Relaxed structures from a DFT study of these cases, among others:
- the reaction Hf(NMe2)3* + F* + HNMe2(g) → Hf(NMe2)4* + HF(g) at a top Hf atom (originally bonded to 6 F) on HfF4(100)
- the reaction Hf(NMe2)4* → Hf vacancy + Hf(NMe2)4(g) at a top Hf atom (originally bonded to 6 F) on HfF4(100)
- the reaction Hf* + 4 F* → Hf vacancy + HfF4(g) at a top Hf atom (originally bonded to 6 F) on HfF4(100)
- the reaction Hf* + 4 F* + 4 HNMe2(g) → Hf vacancy + Hf(NMe2)4(g) + 4 HF(g) at a top Hf atom (originally bonded to 6 F) on HfF4(100)
- the etch reaction HfF4(s) + 4 HNMe2(g) → Hf(NMe2)4(g) + 4 HF(g) of bulk HfF4 (C2/c)
- the reaction Hf(NMe2)3* + F* + Ga(NMe2)3(g) → Hf(NMe2)4* + GaF(NMe2)2(g) at a top Hf atom (originally bonded to 6 F) on HfF4(100)
- the reaction Hf* + 4 F* + 4 Ga(NMe2)3(g) → Hf vacancy + Hf(NMe2)4(g) + 4 GaF(NMe2)2(g) at a top Hf atom (originally bonded to 6 F) on HfF4(100)
- a top Hf atom (originally bonded to 6 F) carrying 3 NMe2 (the surface has 3 F fewer) on HfF4(100)

They can include metastable forms and reference structures, such as a clean host or a free molecule. Learned potentials proposed many of the starting structures, and made any amorphous part.

A slab (C8F124H24Hf32N4), relaxed in r2SCAN+rVV10 with the first 54 atoms held:
192
Lattice="12.5099 0 0 -3.1301 12.1119 0 0 0 32.5" pbc="T T F"
F 6.862 3.337 6
F -0.847 4.198 6.009
F -0.958 9.393 6
F 3.844 10.254 6.009
F 12.185 1.041 6.611
F 3.534 3.062 6.595
F 4.365 7.097 6.611
F 8.224 9.118 6.595
F 9.27 5.714 6.898
F 1.45 11.769 6.898
F 7.005 0.626 7.086
F -0.815 6.682 7.086
F 9.272 3.13 7.294
F 1.452 9.186 7.294
Hf 7.364 2.529 7.61
Hf 10.753 4.718 7.566
Hf -0.456 8.585 7.61
Hf 2.933 10.774 7.566
F 1.586 2.205 8.095
F 6.276 8.261 8.095
F 4.196 5.037 8.199
F 8.885 11.093 8.199
F 5.468 2.561 8.308
F 10.158 8.617 8.308
F 11.482 2.902 8.389
F 3.661 8.958 8.389
Hf -0.117 1.059 8.47
Hf 3.429 3.119 8.461
Hf 4.573 7.115 8.47
Hf 8.118 9.175 8.461
F 7.421 4.031 8.985
F -0.319 5.206 9.028
F -0.399 10.087 8.985
F 4.371 11.262 9.028
F 1.973 4.347 9.243
F 6.662 10.404 9.243
F 10.512 0.708 9.254
F 3.602 1.217 9.28
F 8.157 1.512 9.276
F 6.129 6.044 9.302
F 2.691 6.764 9.254
F 8.292 7.274 9.28
F 0.337 7.568 9.277
F -1.691 12.1 9.302
F 9.638 5.04 9.384
F 1.818 11.096 9.384
F 0.243 1.979 10.409
F 4.248 3.604 10.396
Hf 7.881 5.522 10.368
Hf 1.084 5.927 10.354
F 4.932 8.034 10.41
F 8.938 9.661 10.396
Hf 0.06 11.578 10.368
Hf 5.774 11.983 10.354
F 7.171 0.285 11.432
F 8.67 3.903 11.44
F 2.788 5.415 11.412
F -0.664 6.365 11.399
F 5.293 10.245 11.441
F -1.546 10.662 11.41
F 7.448 11.446 11.431
F 4.677 0.415 11.496
F 2.286 0.92 11.503
F 9.462 1.516 11.489
F 0.61 4.218 11.466
F 6.288 4.607 11.452
F 9.364 6.43 11.488
F 6.975 6.969 11.548
F 1.608 7.581 11.506
F 0.833 9.984 11.477
Hf 0.92 2.281 12.344
F 2.784 3.083 12.314
Hf 4.367 4.435 12.317
Hf 5.59 8.34 12.335
Hf 9.062 10.479 12.314
F -0.018 0.391 12.351
F 4.692 6.454 12.368
F 7.462 9.127 12.377
F 11.428 2.584 12.712
F 3.598 8.627 12.715
F 9.86 8.614 12.695
F 5.165 2.602 12.759
Hf 5.946 0.717 13.112
F 7.559 2.053 13.059
Hf 9.441 2.843 13.096
F 10.313 4.756 13.092
Hf 10.688 6.764 13.092
F -0.272 8.13 13.091
Hf 1.612 8.924 13.146
F 2.524 10.803 13.061
F 8.056 4.177 13.927
F 8.677 6.629 13.894
F 5.545 9.708 13.923
F -2.151 10.785 13.904
F 4.069 0.486 14.006
F 9.702 0.937 13.988
F 1.663 1.185 13.953
F 0.938 3.578 13.978
F 3.17 4.842 13.977
F 5.659 4.843 14.009
F -0.228 5.786 13.965
F 1.901 7.043 13.978
F 0.251 10.229 14.021
F 7.841 10.914 14.008
F 4.39 11.876 14.049
F 6.25 7.302 14.105
F 6.059 1.631 15.012
F 10.119 3.16 15.023
Hf 7.252 5.704 14.964
F -1.82 7.502 15.021
F 2.332 9.264 15.094
Hf 6.098 11.321 15.116
Hf -0.711 11.721 15.07
Hf 1.476 5.318 15.157
F 0.65 0.077 16.04
F 8.994 5.252 16.041
F 6.847 9.637 16.112
F 8.299 0.838 16.194
F 2.855 1.207 16.241
F 6.72 4.092 16.169
F -0.167 4.45 16.209
F 0.416 6.931 16.158
F -1.208 9.957 16.156
F 4.445 10.54 16.212
F 0.978 11.253 16.223
F 2.237 3.716 16.321
F 2.778 6.128 16.288
F 7.457 12.071 16.415
F 7.272 7.048 16.489
Hf 6.851 2.115 16.902
Hf 10.476 4.071 16.96
H 4.901 6.702 16.997
Hf -1.071 8.08 16.976
Hf 2.565 10.227 17.033
F 11.341 2.223 17.105
F 4.843 2.723 17.069
F 9.37 8.394 17.081
F 6.07 0.195 17.216
F 8.694 3.019 17.242
F 0.885 9.057 17.345
F 10.844 6.125 17.357
F 3.556 8.518 17.495
H 5.856 5.388 17.75
Hf 12.106 0.346 17.883
Hf 2.96 2.492 17.87
C 5.203 6.243 17.937
Hf 7.39 8.629 17.918
F 1.042 1.968 18.187
F 8.232 10.546 18.182
H 4.295 5.855 18.404
F 5.803 9.776 18.536
F -1.961 11.584 18.541
H 1.746 7.209 18.581
F 6.754 2.291 18.779
F 10.527 4.055 18.839
N 5.881 7.206 18.834
F -1.079 8.245 18.848
F 3.673 1.078 18.922
F 3.123 3.92 19.113
N 2.784 10.336 19.198
H 4.386 11.752 19.264
H 1.777 5.658 19.418
F 11.191 0.841 19.461
F 8.338 8.282 19.514
H 7.223 5.752 19.646
C 1.782 6.742 19.566
Hf 4.238 8.569 19.612
H 5.914 0.306 19.653
H 1.013 9.226 19.683
H 0.837 10.985 19.792
C 3.434 11.552 19.758
C 6.402 6.403 19.972
C 1.516 10.145 19.964
H 0.869 7.012 20.112
N 2.975 7.158 20.297
H 5.607 5.762 20.363
H 6.887 9.977 20.681
H 6.773 7.046 20.766
H 3.639 11.397 20.82
H 1.741 10.106 21.034
H 3.164 5.305 21.281
N 5.007 9.259 21.348
C 3.113 6.375 21.516
C 6.252 9.982 21.563
H 6.058 11.03 21.831
H 4.019 6.649 22.058
H 2.253 6.527 22.184
H 3.24 8.823 22.429
H 6.823 9.532 22.385
C 4.212 9.297 22.568
H 4.039 10.335 22.887
H 4.726 8.787 23.393

A slab (C8F124H24Hf32N4), relaxed in r2SCAN+rVV10 with the first 54 atoms held:
192
Lattice="12.5099 0 0 -3.1301 12.1119 0 0 0 32.5" pbc="T T F"
F 6.862 3.337 6
F -0.847 4.198 6.009
F -0.958 9.393 6
F 3.844 10.254 6.009
F 12.185 1.041 6.611
F 3.534 3.062 6.595
F 4.365 7.097 6.611
F 8.224 9.118 6.595
F 9.27 5.714 6.898
F 1.45 11.769 6.898
F 7.005 0.626 7.086
F -0.815 6.682 7.086
F 9.272 3.13 7.294
F 1.452 9.186 7.294
Hf 7.364 2.529 7.61
Hf 10.753 4.718 7.566
Hf -0.456 8.585 7.61
Hf 2.933 10.774 7.566
F 1.586 2.205 8.095
F 6.276 8.261 8.095
F 4.196 5.037 8.199
F 8.885 11.093 8.199
F 5.468 2.561 8.308
F 10.158 8.617 8.308
F 11.482 2.902 8.389
F 3.661 8.958 8.389
Hf -0.117 1.059 8.47
Hf 3.429 3.119 8.461
Hf 4.573 7.115 8.47
Hf 8.118 9.175 8.461
F 7.421 4.031 8.985
F -0.319 5.206 9.028
F -0.399 10.087 8.985
F 4.371 11.262 9.028
F 1.973 4.347 9.243
F 6.662 10.404 9.243
F 10.512 0.708 9.254
F 3.602 1.217 9.28
F 8.157 1.512 9.276
F 6.129 6.044 9.302
F 2.691 6.764 9.254
F 8.292 7.274 9.28
F 0.337 7.568 9.277
F -1.691 12.1 9.302
F 9.638 5.04 9.384
F 1.818 11.096 9.384
F 0.243 1.979 10.409
F 4.248 3.604 10.396
Hf 7.881 5.522 10.368
Hf 1.084 5.927 10.354
F 4.932 8.034 10.41
F 8.938 9.661 10.396
Hf 0.06 11.578 10.368
Hf 5.774 11.983 10.354
F 7.171 0.285 11.431
F 8.67 3.902 11.439
F 2.788 5.416 11.412
F -0.664 6.366 11.401
F 5.293 10.245 11.441
F -1.546 10.663 11.41
F 7.448 11.446 11.43
F 4.677 0.414 11.496
F 2.286 0.92 11.503
F 9.462 1.516 11.49
F 0.61 4.218 11.466
F 6.288 4.607 11.452
F 9.364 6.43 11.488
F 6.975 6.969 11.548
F 1.607 7.581 11.507
F 0.834 9.984 11.477
Hf 0.92 2.281 12.344
F 2.784 3.083 12.314
Hf 4.367 4.435 12.317
Hf 5.59 8.34 12.335
Hf 9.062 10.479 12.313
F -0.018 0.391 12.351
F 4.692 6.454 12.368
F 7.462 9.126 12.377
F 11.428 2.584 12.71
F 3.599 8.627 12.715
F 9.861 8.615 12.694
F 5.165 2.602 12.76
Hf 5.946 0.717 13.112
F 7.559 2.054 13.058
Hf 9.441 2.843 13.095
F 10.313 4.756 13.091
Hf 10.687 6.765 13.093
F -0.272 8.129 13.095
Hf 1.611 8.924 13.147
F 2.524 10.803 13.064
F 8.055 4.178 13.925
F 8.676 6.629 13.892
F 5.546 9.707 13.922
F -2.152 10.785 13.905
F 4.069 0.488 14.006
F 9.701 0.939 13.989
F 1.663 1.186 13.953
F 0.935 3.579 13.976
F 3.17 4.841 13.977
F 5.658 4.843 14.011
F -0.231 5.786 13.969
F 1.902 7.041 13.976
F 0.25 10.231 14.017
F 7.84 10.916 14.005
F 4.393 11.876 14.046
F 6.249 7.302 14.107
F 6.061 1.629 15.012
F 10.121 3.16 15.022
Hf 7.252 5.704 14.965
F -1.824 7.504 15.024
F 2.327 9.261 15.096
Hf 6.098 11.321 15.116
Hf -0.711 11.721 15.069
Hf 1.475 5.317 15.155
F 0.651 0.077 16.04
F 8.996 5.249 16.038
F 6.852 9.638 16.107
F 8.299 0.834 16.197
F 2.856 1.203 16.244
F 6.724 4.089 16.168
F -0.164 4.451 16.211
F 0.417 6.935 16.156
F -1.206 9.957 16.155
F 4.442 10.536 16.207
F 0.98 11.252 16.22
F 2.238 3.71 16.312
F 2.773 6.124 16.292
F 7.458 12.074 16.412
F 7.289 7.051 16.486
Hf 6.852 2.114 16.903
Hf 10.477 4.072 16.959
H 4.908 6.736 16.965
Hf -1.068 8.08 16.978
Hf 2.565 10.228 17.035
F 11.345 2.224 17.103
F 4.844 2.722 17.065
F 9.376 8.399 17.097
F 6.07 0.196 17.219
F 8.696 3.016 17.241
F 10.843 6.125 17.354
F 0.884 9.06 17.351
F 3.546 8.516 17.498
H 5.836 5.399 17.71
Hf 12.107 0.348 17.882
Hf 2.961 2.495 17.867
C 5.195 6.263 17.902
Hf 7.391 8.632 17.918
F 1.044 1.969 18.188
F 8.226 10.552 18.184
H 4.278 5.883 18.357
F 5.792 9.774 18.511
F -1.961 11.583 18.54
H 1.723 7.233 18.632
F 6.752 2.297 18.778
F 10.525 4.056 18.838
N 5.883 7.204 18.815
F 3.673 1.089 18.931
F -1.066 8.231 18.852
F 3.123 3.938 19.093
N 2.792 10.339 19.2
H 4.392 11.757 19.264
H 1.772 5.668 19.441
F 11.192 0.845 19.461
F 8.316 8.299 19.53
H 7.234 5.738 19.592
C 1.785 6.748 19.608
Hf 4.244 8.567 19.606
H 5.919 0.309 19.655
H 1.018 9.232 19.684
H 0.857 10.99 19.829
C 3.441 11.556 19.759
C 6.408 6.376 19.932
C 1.532 10.141 19.977
H 0.889 7.014 20.183
H 5.617 5.718 20.305
N 3 7.148 20.311
H 6.832 10.149 20.589
H 6.772 7.001 20.743
H 3.647 11.4 20.82
H 1.768 10.08 21.044
H 3.213 5.277 21.254
N 5.042 9.279 21.32
C 3.175 6.342 21.51
C 6.258 10.059 21.507
H 6.021 11.074 21.853
H 4.099 6.602 22.027
H 2.339 6.485 22.209
H 6.905 9.595 22.262
H 3.338 8.744 22.458
C 4.294 9.255 22.571
H 4.089 10.278 22.917
H 4.861 8.752 23.365

A slab (C8F124H24Hf32N4), relaxed in r2SCAN+rVV10 with the first 54 atoms held:
192
Lattice="12.5099 0 0 -3.1301 12.1119 0 0 0 32.5" pbc="T T F"
F 6.862 3.337 6
F -0.847 4.198 6.009
F -0.958 9.393 6
F 3.844 10.254 6.009
F 12.185 1.041 6.611
F 3.534 3.062 6.595
F 4.365 7.097 6.611
F 8.224 9.118 6.595
F 9.27 5.714 6.898
F 1.45 11.769 6.898
F 7.005 0.626 7.086
F -0.815 6.682 7.086
F 9.272 3.13 7.294
F 1.452 9.186 7.294
Hf 7.364 2.529 7.61
Hf 10.753 4.718 7.566
Hf -0.456 8.585 7.61
Hf 2.933 10.774 7.566
F 1.586 2.205 8.095
F 6.276 8.261 8.095
F 4.196 5.037 8.199
F 8.885 11.093 8.199
F 5.468 2.561 8.308
F 10.158 8.617 8.308
F 11.482 2.902 8.389
F 3.661 8.958 8.389
Hf -0.117 1.059 8.47
Hf 3.429 3.119 8.461
Hf 4.573 7.115 8.47
Hf 8.118 9.175 8.461
F 7.421 4.031 8.985
F -0.319 5.206 9.028
F -0.399 10.087 8.985
F 4.371 11.262 9.028
F 1.973 4.347 9.243
F 6.662 10.404 9.243
F 10.512 0.708 9.254
F 3.602 1.217 9.28
F 8.157 1.512 9.276
F 6.129 6.044 9.302
F 2.691 6.764 9.254
F 8.292 7.274 9.28
F 0.337 7.568 9.277
F -1.691 12.1 9.302
F 9.638 5.04 9.384
F 1.818 11.096 9.384
F 0.243 1.979 10.409
F 4.248 3.604 10.396
Hf 7.881 5.522 10.368
Hf 1.084 5.927 10.354
F 4.932 8.034 10.41
F 8.938 9.661 10.396
Hf 0.06 11.578 10.368
Hf 5.774 11.983 10.354
F 7.167 0.268 11.438
F 6.291 4.614 11.449
F 2.792 5.418 11.4
F -0.666 6.366 11.405
F 5.307 10.244 11.441
F -1.55 10.658 11.409
F 7.461 11.45 11.426
F 4.665 0.412 11.514
F 2.282 0.908 11.515
F 9.458 1.507 11.501
F 8.66 3.906 11.454
F 0.609 4.215 11.451
F 9.356 6.436 11.495
F 6.977 6.982 11.539
F 1.608 7.58 11.502
F 0.839 9.982 11.463
Hf 0.918 2.278 12.345
F 2.78 3.08 12.302
Hf 4.367 4.436 12.306
Hf 5.592 8.34 12.335
Hf 9.066 10.481 12.319
F -0.012 0.395 12.379
F 4.698 6.456 12.368
F 7.465 9.135 12.4
F 5.163 2.602 12.74
F 11.414 2.579 12.688
F 3.601 8.633 12.699
F 9.855 8.615 12.712
F 7.561 2.051 13.027
Hf 5.944 0.727 13.118
Hf 9.441 2.851 13.101
F 10.3 4.76 13.076
Hf 10.689 6.765 13.097
F -0.268 8.132 13.092
Hf 1.615 8.923 13.14
F 2.525 10.811 13.066
F 0.891 3.593 13.929
F 3.173 4.846 13.94
F 8.683 6.609 13.931
F 5.535 9.721 13.927
F -2.15 10.788 13.908
F 9.687 0.963 14.034
F 1.689 1.204 13.992
F 8.054 4.14 14.004
F 5.667 4.832 14.001
F -0.244 5.783 13.975
F 1.908 7.023 13.959
F 0.251 10.262 13.974
F 7.827 10.949 14.013
F 4.093 0.52 14.074
F 6.258 7.3 14.1
F 4.37 11.882 14.088
F 6.097 1.71 14.986
F 10.16 3.209 15.014
Hf 7.227 5.693 14.99
F -1.772 7.501 15.028
Hf 1.486 5.3 15.138
F 2.328 9.223 15.073
Hf 6.084 11.331 15.12
Hf -0.698 11.715 15.086
F 0.608 0.026 16.024
F 2.243 3.569 16.064
F 8.97 5.303 16.096
F 6.878 9.634 16.078
F -1.171 9.942 16.127
F 8.29 0.821 16.227
F -0.146 4.451 16.241
F 0.484 6.928 16.153
F 1.012 11.167 16.197
F 6.648 4.164 16.254
F 2.813 5.996 16.304
F 4.481 10.481 16.259
F 2.821 1.05 16.452
F 7.108 7.036 16.529
F 7.43 12.007 16.498
Hf 6.822 2.124 16.908
F 9.403 8.434 16.91
F 4.786 2.67 17.043
Hf 10.47 4.097 16.96
Hf -0.998 8.082 16.967
F 11.295 2.219 17.078
Hf 2.596 10.161 17.056
F 6.044 0.211 17.172
F 8.675 3.036 17.194
F 10.88 6.155 17.377
F 0.864 9.031 17.438
H 4.98 6.416 17.479
F 3.405 8.393 17.533
Hf 2.882 2.626 17.826
Hf 7.557 8.648 17.809
Hf 12.106 0.385 17.87
F 0.985 1.955 18.125
H 4.786 4.822 18.194
F 8.223 10.463 18.299
C 5.164 5.837 18.386
H 6.25 5.724 18.553
F 5.792 8.956 18.565
F -2.004 11.578 18.556
F 2.466 4.246 18.69
F 6.71 2.313 18.78
F 10.528 4.045 18.833
H 1.64 6.428 18.767
F -1.311 8.468 18.786
H 4.864 11.252 18.772
N 2.933 10.409 19.134
F 8.132 7.513 19.2
F 3.577 1.668 19.307
F 11.113 0.795 19.422
H 6.813 0.257 19.491
N 4.505 6.437 19.501
H 0.085 6.839 19.544
C 4.04 11.341 19.484
H 1.425 11.867 19.539
H 0.87 10.168 19.611
C 1.142 6.604 19.723
Hf 3.613 8.244 19.823
C 1.693 10.848 19.827
H 1.173 5.66 20.281
H 4.078 4.608 20.479
N 1.786 7.683 20.456
H 4.442 11.107 20.469
C 4.563 5.574 20.672
H 1.84 10.85 20.911
H 5.602 5.374 20.972
H 6.324 7.696 21.011
H 0.034 8.379 21.403
H 4.056 6.037 21.524
N 4.612 8.826 21.494
C 1.038 8.009 21.652
C 5.979 8.408 21.759
H 6.666 9.269 21.753
H 1.544 8.773 22.242
H 0.912 7.125 22.292
H 3.159 10.111 22.331
C 4.157 9.72 22.538
H 6.065 7.933 22.746
H 4.828 10.584 22.655
H 4.115 9.211 23.511
